Relaxed point defects in Y2O3 (Pnma)

Each is one defect in a periodic cell, named by the atoms that it adds and removes. Nearby atoms may have rearranged, and its site needn't be the most stable one. Unless it was free, the lattice is the bulk crystal's, which may come from another functional.

Na in place of one Y atom (NaO72Y47, charge -2), loosely relaxed in r2SCAN:
120
Lattice="5.9752 -9.9441 0 5.9752 9.9441 0 0 0 12.9259" pbc="T T T"
Y 4.441 -0.83 0.642
Y 4.442 2.482 0.641
Y 4.43 5.798 0.649
O 6.767 -7.358 0.741
Y 4.433 -4.143 0.651
O 0.793 -0.934 0.742
Y 10.429 -0.833 0.676
Y 10.428 2.489 0.674
O 6.793 -4.131 0.793
O 6.811 -0.826 0.804
O 6.81 2.482 0.807
O 6.792 5.787 0.793
O 3.145 -2.485 1.359
O 9.093 -2.501 1.351
O 3.224 0.827 1.358
O 9.156 0.828 1.442
O 3.143 4.138 1.355
O 9.092 4.156 1.351
Y 7.067 -5.92 2.529
Y 7.055 -2.527 2.548
Na 1.133 0.834 2.537
Y 7.055 4.185 2.549
Y 7.071 7.578 2.532
Y 7.07 0.829 2.593
O 5.166 -7.358 2.844
O 5.194 -4.135 2.833
O 11.142 -0.934 2.844
O 5.201 -0.837 2.827
O 5.199 2.493 2.828
O 5.192 5.787 2.832
O 8.177 -4.162 3.62
O 8.183 -0.865 3.617
O 8.184 2.522 3.618
O 8.177 5.816 3.621
O 2.273 -0.923 3.687
O 2.271 2.582 3.686
Y 3.976 0.826 3.806
Y 4.053 -5.78 3.907
Y 4.059 -2.471 3.904
Y 10.027 -2.512 3.908
Y 10.181 0.825 3.864
Y 4.059 4.124 3.911
O 6.158 0.827 5.014
O 6.082 -5.805 5.144
O 6.117 -2.493 5.085
O 6.118 4.147 5.087
O 6.082 7.46 5.143
O 6.057 -9.116 5.238
O 3.798 -4.122 5.658
O 3.841 -0.812 5.674
O 9.769 -0.839 5.652
O 3.841 2.465 5.676
O 9.769 2.493 5.652
O 3.798 5.779 5.659
Y 7.417 -7.459 5.8
Y 7.405 -4.153 5.798
Y 1.442 -0.829 5.799
Y 7.421 -0.831 5.789
Y 7.42 2.485 5.79
Y 7.404 5.809 5.798
Y 4.544 -5.802 7.109
Y 4.542 -2.477 7.118
Y 4.543 0.825 7.096
Y 10.519 0.825 7.108
Y 4.542 4.134 7.117
Y 4.542 7.459 7.111
O 8.13 -5.814 7.283
O 2.154 -2.474 7.281
O 8.133 -2.5 7.275
O 2.158 0.828 7.292
O 8.133 0.828 7.276
O 8.133 4.155 7.277
O 5.802 -7.459 7.917
O 5.821 -4.141 7.877
O 5.835 -0.829 7.875
O 5.833 2.483 7.874
O 5.82 5.797 7.878
O 5.803 9.113 7.922
Y 7.887 -4.142 9.022
Y 1.907 -0.818 9.042
Y 7.89 -0.829 9.018
Y 1.903 2.473 9.044
Y 7.888 2.482 9.02
Y 7.887 5.799 9.023
O 3.759 -5.803 9.29
O 3.761 -2.481 9.293
O 9.735 -2.488 9.291
O 3.77 0.83 9.29
O 9.728 0.828 9.307
O 3.763 4.134 9.295
O 6.755 -5.797 10.081
O 6.756 -2.484 10.079
O 0.775 0.827 10.127
O 6.762 0.826 10.081
O 6.758 4.139 10.078
O 6.755 7.454 10.081
Y 4.898 -7.461 10.361
Y 4.897 -4.147 10.353
Y 4.895 -0.828 10.356
Y 10.871 -0.829 10.361
Y 4.902 2.481 10.361
Y 4.899 5.803 10.356
O 2.837 -4.149 11.485
O 8.813 -4.141 11.484
O 2.84 -0.817 11.521
O 8.807 -0.824 11.506
O 2.841 2.471 11.519
O 8.813 2.481 11.51
O 5.125 -5.777 12.073
O 5.158 -2.49 12.087
O 5.179 0.825 12.08
O 11.117 0.826 12.132
O 5.158 4.145 12.088
O 5.124 7.434 12.075
Y 1.553 -2.494 12.249
Y 7.53 -5.796 12.252
Y 7.543 -2.491 12.264
Y 7.534 0.831 12.274
Y 7.542 4.143 12.265
Y 1.545 0.827 12.399

Na in place of one Y atom (NaO72Y47), loosely relaxed in r2SCAN:
120
Lattice="5.9752 -9.9441 0 5.9752 9.9441 0 0 0 12.9259" pbc="T T T"
Y 4.433 -4.15 0.647
Y 4.45 -0.845 0.62
Y 4.438 5.811 0.637
Y 4.495 -7.455 0.697
O 0.811 -0.922 0.743
Y 10.446 -0.826 0.682
Y 4.471 2.483 0.68
O 6.838 -7.332 0.791
O 6.826 -4.182 0.828
O 6.833 -0.806 0.786
O 6.842 2.472 0.779
O 6.809 5.773 0.76
O 9.095 -2.484 1.349
O 3.149 -2.503 1.354
O 9.112 4.14 1.35
O 3.283 0.821 1.458
O 9.188 0.845 1.465
O 3.223 4.135 1.543
Y 7.039 -5.781 2.521
Na 1.12 0.765 2.532
Y 7.128 0.862 2.523
Y 7.115 4.18 2.474
Y 7.08 7.567 2.519
Y 7.071 -2.471 2.55
O 5.219 -4.175 2.825
O 5.25 -0.925 2.806
O 11.163 -0.9 2.845
O 5.26 2.497 2.83
O 5.259 5.884 2.815
O 5.226 -7.352 2.867
O 8.194 -4.138 3.619
O 8.185 -0.817 3.624
O 8.189 2.528 3.625
O 8.182 5.788 3.624
O 2.299 -0.953 3.681
Y 4.063 0.677 3.73
Y 4.142 4.269 3.793
Y 4.056 -5.806 3.922
Y 4.068 -2.538 3.912
Y 10.048 -2.445 3.924
Y 10.174 0.84 3.857
O 2.504 2.499 4.002
O 6.1 -5.782 5.096
O 6.133 -2.501 5.074
O 6.037 0.843 5.106
O 6.024 -9.15 5.241
O 3.451 2.48 5.201
O 6.018 4.14 5.165
O 6.085 7.474 5.161
O 3.801 5.82 5.648
O 3.795 -4.145 5.663
O 3.848 -0.857 5.673
O 9.748 -0.828 5.657
O 9.776 2.503 5.667
Y 7.425 -4.149 5.794
Y 1.463 -0.824 5.787
Y 7.401 -0.823 5.787
Y 7.375 2.485 5.801
Y 7.391 5.809 5.793
Y 7.164 -7.467 5.987
Y 4.48 -5.787 7.135
Y 4.531 -2.507 7.124
Y 4.562 0.75 7.113
Y 10.459 0.809 7.119
Y 4.555 4.217 7.129
Y 4.536 7.491 7.119
O 8.178 -5.831 7.267
O 2.139 -2.493 7.277
O 8.112 -2.476 7.279
O 2.211 0.849 7.273
O 8.096 0.83 7.279
O 8.097 4.156 7.28
O 5.763 2.486 7.702
O 5.817 -7.457 7.855
O 5.817 -4.163 7.878
O 5.786 -0.836 7.911
O 5.777 5.808 7.911
O 5.794 9.133 7.937
Y 7.872 -4.142 9.011
Y 1.89 -0.82 9.035
Y 7.879 -0.837 9.037
Y 7.886 2.48 9.021
Y 7.876 5.804 9.03
Y 1.957 2.469 9.096
O 3.749 -5.819 9.287
O 3.748 -2.489 9.294
O 9.719 -2.486 9.295
O 3.773 0.827 9.304
O 9.719 0.838 9.301
O 3.761 4.135 9.309
O 6.752 -5.809 10.071
O 6.754 -2.497 10.083
O 0.779 0.833 10.129
O 6.732 0.851 10.058
O 6.728 4.117 10.063
O 6.749 7.458 10.081
Y 4.893 -7.468 10.372
Y 4.895 -4.15 10.351
Y 4.89 -0.835 10.354
Y 10.873 -0.832 10.358
Y 4.889 2.483 10.397
Y 4.883 5.807 10.355
O 2.831 -4.156 11.456
O 8.822 -4.151 11.523
O 2.857 -0.809 11.54
O 8.796 -0.825 11.464
O 2.822 2.471 11.5
O 8.805 2.475 11.463
O 5.136 -5.794 12.08
O 5.177 -2.517 12.104
O 5.17 0.835 12.091
O 11.131 0.846 12.147
O 5.141 4.133 12.107
O 5.125 7.444 12.081
Y 7.513 -5.805 12.22
Y 1.561 -2.49 12.241
Y 7.534 0.827 12.225
Y 7.55 4.133 12.226
Y 7.558 -2.487 12.269
Y 1.543 0.828 12.389

Na in place of one Y atom (NaO72Y47, charge +2), loosely relaxed in r2SCAN:
120
Lattice="5.9752 -9.9441 0 5.9752 9.9441 0 0 0 12.9259" pbc="T T T"
Y 4.438 -4.146 0.636
O 0.364 0.415 0.611
Y 4.391 2.491 0.65
Y 4.407 5.825 0.646
Y 4.388 -0.796 0.683
Y 10.269 -0.816 0.681
Y 10.138 2.489 0.697
O 6.781 -4.082 0.82
O 6.781 -0.778 0.808
O 6.813 2.481 0.804
O 6.77 5.83 0.822
O 1.159 -0.803 0.875
O 3.089 -2.477 1.339
O 2.948 4.095 1.254
O 9.052 -2.495 1.371
O 9.041 4.2 1.385
O 9.097 0.796 1.587
O 3.248 0.878 1.635
O 5.397 -7.38 2.586
Y 7.034 -2.424 2.561
Y 7.055 0.849 2.605
Y 7.021 4.143 2.578
Y 7.038 7.391 2.617
Y 7.05 -5.649 2.659
Y 1.176 0.815 2.708
O 5.183 -4.109 2.832
O 5.214 -0.854 2.838
O 11.22 -0.911 2.775
O 5.219 2.572 2.832
O 5.162 5.777 2.829
O 8.215 -0.839 3.643
O 8.245 2.534 3.614
O 2.244 2.589 3.638
O 8.193 5.784 3.643
O 8.199 -4.073 3.651
O 2.235 -0.909 3.673
Y 4.076 -5.777 3.902
Y 4.067 -2.465 3.929
Y 10.034 -2.491 3.917
Y 10.087 0.804 3.881
Y 4.118 0.858 3.903
Y 4.087 4.147 3.981
O 6.218 -9.099 4.911
O 6.153 -5.769 5.005
O 6.192 0.859 4.964
O 6.109 -2.461 5.099
O 6.132 4.153 5.084
O 6.123 7.456 5.063
O 3.826 -4.155 5.64
O 9.835 -0.772 5.627
O 9.855 2.481 5.611
O 3.837 -0.779 5.658
O 3.836 2.493 5.666
O 3.816 5.817 5.67
Y 7.426 -7.432 5.815
Y 7.409 -4.112 5.843
Y 1.446 -0.824 5.838
Y 7.423 -0.803 5.797
Y 7.443 2.502 5.791
Y 7.412 5.812 5.824
Y 4.555 -5.788 7.129
Y 4.56 -2.462 7.103
Y 4.557 4.167 7.145
Y 4.559 7.483 7.12
Y 4.518 0.857 7.151
Y 10.501 0.851 7.152
O 8.139 -5.79 7.285
O 2.172 -2.467 7.273
O 8.157 -2.436 7.275
O 2.143 0.848 7.285
O 8.129 0.853 7.264
O 8.167 4.136 7.279
O 5.846 -7.44 7.83
O 5.854 -4.126 7.835
O 5.857 5.824 7.847
O 5.81 -0.796 7.889
O 5.824 2.505 7.883
O 5.828 9.141 7.869
Y 7.918 -4.108 9.019
Y 7.867 -0.8 9.019
Y 1.876 2.507 9.041
Y 7.873 2.506 9.017
Y 7.901 5.804 9
Y 1.898 -0.805 9.076
O 3.78 -5.784 9.325
O 3.786 -2.536 9.255
O 9.749 -2.452 9.306
O 3.716 0.879 9.3
O 9.696 0.87 9.298
O 3.774 4.226 9.294
O 6.721 -5.726 10.091
O 6.748 -2.47 10.082
O 0.642 0.865 10.08
O 6.716 0.865 10.1
O 6.761 4.173 10.106
O 6.745 7.422 10.089
Y 4.923 -4.086 10.31
Y 4.877 -0.811 10.338
Y 4.911 -7.434 10.415
Y 10.866 -0.794 10.37
Y 4.87 2.536 10.354
Y 4.926 5.846 10.356
O 2.887 -0.949 11.322
O 8.833 -4.072 11.518
O 8.759 -0.806 11.519
O 2.914 2.625 11.489
O 2.926 -4.178 11.584
O 8.791 2.514 11.575
Na 1.899 0.821 12.02
O 10.697 0.84 12.039
O 5.148 -2.481 12.11
O 5.083 0.837 12.124
O 5.151 4.195 12.131
Y 7.634 -5.748 12.21
Y 1.633 -2.463 12.213
Y 7.419 0.84 12.242
O 5.194 7.568 12.179
O 5.347 -6.059 12.347
Y 7.479 -2.461 12.281
Y 7.477 4.194 12.296

Na in place of one Y atom (NaO72Y47, charge -1, atomic moments summing to 0.9 μB), loosely relaxed in r2SCAN:
120
Lattice="5.9752 -9.9441 0 5.9752 9.9441 0 0 0 12.9259" pbc="T T T"
Y 4.416 -4.132 0.652
Y 10.408 -0.857 0.678
Y 4.437 -0.819 0.658
Y 4.437 2.477 0.657
Y 10.408 2.516 0.678
Y 4.416 5.789 0.652
O 6.784 -7.421 0.841
O 6.798 -4.15 0.819
O 0.809 -0.865 0.841
O 6.806 -0.828 0.813
O 6.806 2.486 0.812
O 6.798 5.809 0.819
O 3.151 -2.469 1.416
O 9.113 -2.492 1.399
O 9.127 0.829 1.37
O 3.152 4.127 1.417
O 9.112 4.15 1.4
O 3.289 0.829 1.583
Y 1.174 0.829 2.365
Y 7.044 -5.812 2.56
Y 7.05 -2.495 2.563
Y 7.079 0.829 2.577
Y 7.048 4.153 2.562
Y 7.045 7.47 2.561
O 5.194 -4.15 2.841
O 5.23 -0.864 2.839
O 5.229 2.521 2.838
O 5.194 5.809 2.841
O 5.194 -7.456 2.855
O 11.17 -0.83 2.855
O 8.184 -4.146 3.629
O 2.199 -0.827 3.634
O 8.203 -0.838 3.62
O 2.199 2.485 3.635
O 8.203 2.496 3.62
O 8.185 5.802 3.629
Y 4.062 -5.8 3.909
Y 4.06 -2.483 3.892
Y 10.036 -2.486 3.91
Y 4.069 0.829 3.875
Y 10.099 0.829 3.923
Y 4.061 4.141 3.891
O 6.155 0.829 5.016
O 6.115 -5.807 5.08
O 6.124 -2.491 5.064
O 6.125 4.149 5.064
O 6.114 7.466 5.08
O 6.061 -9.115 5.198
O 3.819 -0.822 5.643
O 3.819 2.48 5.643
O 3.803 -4.138 5.652
O 9.776 -0.842 5.659
O 9.777 2.501 5.659
O 3.803 5.795 5.652
Y 7.412 -7.468 5.814
Y 7.4 -4.148 5.817
Y 1.437 -0.818 5.814
Y 7.413 -0.83 5.802
Y 7.413 2.487 5.802
Y 7.4 5.807 5.818
Y 4.537 -5.801 7.123
Y 4.546 -2.486 7.108
Y 4.526 0.829 7.114
Y 10.513 0.829 7.124
Y 4.546 4.144 7.108
Y 4.537 7.459 7.122
O 8.134 -5.824 7.282
O 2.159 -2.462 7.282
O 8.136 -2.488 7.28
O 2.155 0.829 7.303
O 8.122 0.828 7.268
O 8.136 4.145 7.28
O 5.849 -4.148 7.823
O 5.849 5.805 7.824
O 5.801 -7.456 7.914
O 5.827 -0.826 7.855
O 5.827 2.484 7.854
O 5.8 9.113 7.915
Y 7.887 -4.148 9.021
Y 7.869 -0.829 9.023
Y 7.869 2.486 9.022
Y 7.887 5.806 9.021
Y 1.925 -0.836 9.082
Y 1.925 2.493 9.082
O 3.75 -5.779 9.298
O 3.786 -2.534 9.268
O 9.725 -2.508 9.299
O 3.767 0.829 9.28
O 9.693 0.829 9.301
O 3.785 4.193 9.268
O 6.734 -5.78 10.086
O 6.754 -2.499 10.091
O 0.634 0.829 10.056
O 6.742 0.829 10.094
O 6.754 4.157 10.09
O 6.734 7.438 10.086
Y 4.886 -7.445 10.338
Y 10.861 -0.842 10.337
Y 4.899 -4.149 10.38
Y 4.877 -0.838 10.37
Y 4.877 2.496 10.37
Y 4.899 5.807 10.381
O 2.868 -0.902 11.371
O 2.869 2.56 11.373
O 8.802 -0.833 11.517
O 8.803 2.491 11.519
O 8.825 -4.159 11.556
O 2.85 -4.127 11.556
O 10.981 0.829 12.037
O 5.138 -5.816 12.109
O 5.165 -2.49 12.121
O 5.141 0.828 12.123
O 5.165 4.147 12.121
O 5.138 7.474 12.11
Na 1.674 0.829 12.201
Y 7.535 -5.885 12.257
Y 7.528 -2.512 12.275
Y 1.56 -2.401 12.256
Y 7.524 0.829 12.274
Y 7.528 4.171 12.275

Na in place of one Y atom (NaO72Y47, charge +1, atomic moments summing to 0.9 μB), loosely relaxed in r2SCAN:
120
Lattice="5.9752 -9.9441 0 5.9752 9.9441 0 0 0 12.9259" pbc="T T T"
Y 4.447 -4.135 0.639
O 0.337 0.403 0.616
Y 4.394 2.499 0.649
Y 4.414 5.822 0.647
Y 4.38 -0.799 0.681
Y 10.274 -0.823 0.691
Y 10.134 2.502 0.707
O 6.781 -4.095 0.822
O 6.789 -0.779 0.814
O 6.817 2.482 0.808
O 6.77 5.837 0.821
O 1.165 -0.805 0.89
O 2.953 4.098 1.261
O 3.105 -2.483 1.357
O 9.062 -2.5 1.386
O 9.047 4.21 1.392
O 9.106 0.799 1.585
O 3.268 0.886 1.641
O 5.392 -7.369 2.59
Y 7.036 -2.424 2.56
Y 7.061 0.854 2.601
Y 7.022 4.151 2.574
Y 7.04 7.406 2.61
Y 7.051 -5.649 2.66
Y 1.18 0.798 2.672
O 5.188 -4.108 2.841
O 5.219 -0.852 2.841
O 11.212 -0.92 2.786
O 5.228 2.576 2.839
O 5.163 5.77 2.833
O 8.215 -0.839 3.643
O 8.245 2.541 3.613
O 2.24 2.586 3.633
O 8.186 5.787 3.643
O 8.195 -4.073 3.653
O 2.239 -0.906 3.676
Y 4.073 -5.766 3.904
Y 4.069 -2.462 3.924
Y 10.035 -2.499 3.917
Y 10.096 0.804 3.882
Y 4.12 0.857 3.905
Y 4.082 4.141 3.976
O 6.217 -9.099 4.908
O 6.153 -5.768 5.006
O 6.198 0.859 4.961
O 6.114 -2.457 5.1
O 6.128 4.15 5.09
O 6.127 7.455 5.065
O 3.821 -4.147 5.638
O 9.834 -0.775 5.626
O 9.852 2.485 5.606
O 3.839 -0.778 5.666
O 3.832 2.488 5.664
O 3.813 5.811 5.668
Y 7.422 -7.434 5.813
Y 7.408 -4.112 5.845
Y 1.451 -0.82 5.839
Y 7.427 -0.8 5.802
Y 7.444 2.501 5.795
Y 7.412 5.809 5.825
Y 4.554 -5.778 7.121
Y 4.559 -2.463 7.103
Y 10.501 0.852 7.143
Y 4.555 4.162 7.144
Y 4.559 7.476 7.113
Y 4.512 0.856 7.152
O 8.144 -5.793 7.283
O 2.174 -2.467 7.272
O 8.158 -2.436 7.276
O 2.137 0.849 7.287
O 8.132 0.854 7.266
O 8.166 4.135 7.28
O 5.843 -7.434 7.813
O 5.86 -4.127 7.826
O 5.855 5.821 7.845
O 5.81 -0.797 7.89
O 5.826 2.504 7.876
O 5.821 9.136 7.858
Y 7.916 -4.117 9.017
Y 7.858 -0.804 9.032
Y 1.868 2.491 9.042
Y 7.866 2.506 9.027
Y 7.908 5.813 8.997
Y 1.887 -0.795 9.082
O 3.784 -5.782 9.318
O 3.791 -2.539 9.256
O 9.75 -2.458 9.298
O 3.723 0.878 9.3
O 9.705 0.87 9.295
O 3.774 4.218 9.297
O 6.721 -5.734 10.087
O 6.743 -2.486 10.077
O 0.642 0.865 10.089
O 6.712 0.868 10.1
O 6.758 4.185 10.097
O 6.742 7.423 10.086
Y 4.92 -4.086 10.318
Y 4.911 -7.425 10.395
Y 4.868 -0.815 10.352
Y 10.86 -0.804 10.355
Y 4.862 2.532 10.365
Y 4.924 5.84 10.353
O 2.884 -0.949 11.327
O 8.835 -4.078 11.516
O 8.747 -0.804 11.502
O 2.915 2.619 11.51
O 2.926 -4.171 11.585
O 8.792 2.509 11.567
Na 1.883 0.814 12.026
O 10.675 0.855 12.029
O 5.163 -2.479 12.114
O 5.087 0.837 12.129
O 5.163 4.203 12.131
Y 7.638 -5.748 12.211
Y 1.628 -2.452 12.219
Y 7.422 0.842 12.239
O 5.183 7.571 12.17
O 5.337 -6.055 12.333
Y 7.485 -2.464 12.277
Y 7.485 4.192 12.289

C in place of one O atom (CO71Y48, charge -2), loosely relaxed in r2SCAN:
120
Lattice="5.9752 -9.9441 0 5.9752 9.9441 0 0 0 12.9259" pbc="T T T"
Y 4.42 -4.146 0.644
Y 4.42 5.803 0.645
Y 4.423 -0.83 0.653
Y 10.387 -0.823 0.687
Y 4.423 2.489 0.654
Y 10.387 2.48 0.689
O 6.809 -7.453 0.832
O 6.807 -4.17 0.816
O 0.835 -0.835 0.833
O 6.804 -0.839 0.824
O 6.804 2.497 0.824
O 6.808 5.829 0.817
O 3.163 -2.489 1.438
O 9.104 -2.494 1.422
O 3.16 4.147 1.436
O 9.104 4.152 1.422
O 3.211 0.829 1.509
O 9.098 0.828 1.481
Y 7.058 -5.804 2.565
Y 7.045 -2.487 2.56
Y 1.096 0.829 2.556
Y 7.048 0.829 2.575
Y 7.044 4.145 2.561
Y 7.062 7.462 2.567
O 5.201 -7.458 2.842
O 5.2 -4.146 2.825
O 5.217 -0.843 2.845
O 11.176 -0.829 2.842
O 5.218 2.501 2.845
O 5.201 5.806 2.824
O 8.187 -4.137 3.62
O 2.22 -0.832 3.628
O 8.183 -0.841 3.63
O 2.221 2.492 3.627
O 8.183 2.498 3.63
O 8.187 5.792 3.622
Y 4.065 -5.797 3.895
Y 4.063 -2.484 3.886
Y 10.04 -2.489 3.897
Y 4.072 0.829 3.878
Y 10.05 0.828 3.916
Y 4.066 4.143 3.885
O 6.143 -9.115 5.033
O 6.137 -5.792 5.011
O 6.12 -2.484 5.042
O 6.142 0.829 5.03
O 6.121 4.141 5.043
O 6.137 7.451 5.011
O 3.823 -4.157 5.618
O 3.828 -0.833 5.637
O 9.786 -0.817 5.638
O 3.828 2.493 5.637
O 9.787 2.474 5.637
O 3.823 5.814 5.617
Y 7.411 -7.449 5.816
Y 7.405 -4.139 5.794
Y 1.436 -0.836 5.817
Y 7.408 -0.832 5.805
Y 7.409 2.488 5.806
Y 7.404 5.797 5.795
Y 4.529 -5.791 7.098
Y 4.531 -2.488 7.113
Y 4.523 0.83 7.12
Y 10.55 0.829 7.14
Y 4.532 4.146 7.115
Y 4.528 7.447 7.099
O 8.166 -5.745 7.234
O 2.191 -2.54 7.233
O 2.193 0.829 7.237
O 8.132 -2.473 7.257
O 8.125 0.828 7.253
O 8.134 4.13 7.256
O 5.865 -7.41 7.698
O 5.862 9.067 7.699
O 5.836 -4.139 7.816
O 5.823 -0.829 7.847
O 5.824 2.487 7.849
O 5.838 5.797 7.814
Y 7.892 -4.154 8.993
Y 1.84 -0.782 9.04
Y 7.877 -0.829 9.019
Y 1.842 2.439 9.042
Y 7.88 2.485 9.017
Y 7.892 5.809 8.991
O 3.761 -5.785 9.277
O 3.779 -2.504 9.302
O 9.734 -2.5 9.277
O 3.791 0.827 9.302
O 9.656 0.827 9.284
O 3.779 4.164 9.303
O 6.736 -5.72 10.086
O 6.753 -2.493 10.077
C 0.691 0.829 10.105
O 6.735 0.83 10.082
O 6.752 4.149 10.078
O 6.739 7.376 10.086
Y 4.876 -7.497 10.413
Y 4.902 -4.161 10.361
Y 4.885 -0.836 10.366
Y 10.851 -0.792 10.415
Y 4.881 2.493 10.362
Y 4.9 5.821 10.361
O 8.763 -0.832 11.53
O 8.762 2.49 11.528
O 8.831 -4.151 11.563
O 2.855 -4.135 11.562
O 2.935 -0.851 11.637
O 2.934 2.509 11.637
O 5.137 -5.82 12.132
O 5.183 -2.51 12.118
O 5.177 0.83 12.125
O 5.183 4.168 12.116
O 5.139 7.475 12.132
Y 1.552 0.828 12.235
O 10.994 0.829 12.227
Y 7.515 -5.824 12.253
Y 1.541 -2.462 12.254
Y 7.524 -2.501 12.268
Y 7.509 0.828 12.276
Y 7.525 4.159 12.269

C in place of one O atom (CO71Y48, charge +2, atomic moments summing to 1.3 μB), loosely relaxed in r2SCAN:
120
Lattice="5.9752 -9.9441 0 5.9752 9.9441 0 0 0 12.9259" pbc="T T T"
Y 4.421 -4.117 0.659
Y 4.531 -0.86 0.703
Y 10.391 -0.902 0.674
Y 4.531 2.518 0.703
Y 10.391 2.559 0.674
Y 4.422 5.775 0.659
O 6.777 -7.501 0.786
O 6.816 -4.125 0.809
O 0.802 -0.785 0.786
O 6.846 -0.824 0.816
O 6.846 2.481 0.815
O 6.816 5.782 0.809
O 9.186 0.829 1.25
O 3.153 -2.457 1.414
O 9.159 -2.493 1.444
O 3.201 0.829 1.434
O 3.154 4.114 1.416
O 9.16 4.151 1.445
Y 7.078 -5.804 2.543
Y 7.078 7.462 2.544
Y 7.071 -2.502 2.583
Y 1.036 0.829 2.626
Y 7.087 0.829 2.574
Y 7.071 4.16 2.583
O 5.215 -7.455 2.844
O 5.217 -4.137 2.833
O 5.238 -0.83 2.841
O 11.19 -0.832 2.844
O 5.238 2.487 2.841
O 5.218 5.795 2.833
O 8.193 -4.161 3.623
O 2.216 -0.832 3.63
O 8.23 -0.816 3.605
O 2.216 2.49 3.63
O 8.23 2.474 3.605
O 8.193 5.818 3.623
Y 4.086 -5.795 3.885
Y 4.072 -2.488 3.9
Y 10.061 -2.49 3.885
Y 4.08 0.829 3.906
Y 4.073 4.146 3.9
Y 10.068 0.829 3.955
O 6.164 -9.115 5.012
O 6.14 -2.483 5.014
O 6.148 0.829 4.991
O 6.141 4.141 5.013
O 6.104 -5.808 5.091
O 6.104 7.466 5.091
O 3.8 -4.122 5.648
O 3.8 5.779 5.648
O 3.806 -0.811 5.656
O 9.804 -0.809 5.659
O 3.806 2.469 5.657
O 9.804 2.467 5.659
Y 7.416 -7.458 5.797
Y 7.393 -4.142 5.799
Y 1.44 -0.828 5.797
Y 7.411 -0.824 5.75
Y 7.412 2.481 5.75
Y 7.393 5.8 5.799
Y 4.529 -5.781 7.084
Y 4.521 -2.476 7.115
Y 4.484 0.828 7.133
Y 4.521 4.134 7.115
Y 4.529 7.439 7.084
O 8.112 -2.458 7.241
Y 10.476 0.828 7.173
O 8.112 4.115 7.241
O 8.11 -5.821 7.29
O 2.135 -2.465 7.29
O 2.072 0.829 7.331
O 8.087 0.829 7.25
O 5.825 -4.118 7.83
O 5.825 5.776 7.83
O 5.783 -0.809 7.884
O 5.782 2.466 7.885
O 5.736 -7.442 7.994
O 5.736 9.1 7.995
Y 7.792 -0.814 8.936
Y 7.791 2.471 8.936
Y 7.85 -4.124 8.997
Y 1.909 -0.902 9.031
Y 1.909 2.559 9.031
Y 7.85 5.781 8.997
O 3.693 -5.673 9.263
O 9.668 -2.614 9.263
O 3.744 -2.461 9.289
O 3.709 0.828 9.307
O 9.65 0.829 9.308
O 3.744 4.118 9.288
O 6.71 -5.752 10.081
O 6.744 -2.455 10.095
O 6.727 0.828 10.115
O 6.744 4.112 10.095
O 6.71 7.41 10.081
Y 4.769 -7.258 10.254
Y 10.745 -1.029 10.254
Y 4.876 -4.058 10.379
Y 4.88 -0.806 10.375
Y 4.879 2.463 10.374
Y 4.876 5.715 10.378
C 0.501 0.829 10.456
O 2.814 -0.868 11.444
O 2.813 2.526 11.443
O 5.69 -9.115 11.544
O 8.819 -4.161 11.555
O 2.843 -4.125 11.554
O 8.923 -0.816 11.629
O 8.922 2.473 11.629
O 5.139 -5.765 12.104
O 5.164 -2.459 12.119
O 5.076 0.829 12.139
O 5.163 4.117 12.118
O 5.14 7.422 12.104
Y 7.491 -5.808 12.251
Y 1.516 -2.478 12.252
Y 7.547 -2.492 12.267
Y 7.577 0.828 12.282
Y 7.547 4.15 12.267
Y 1.934 0.829 12.497
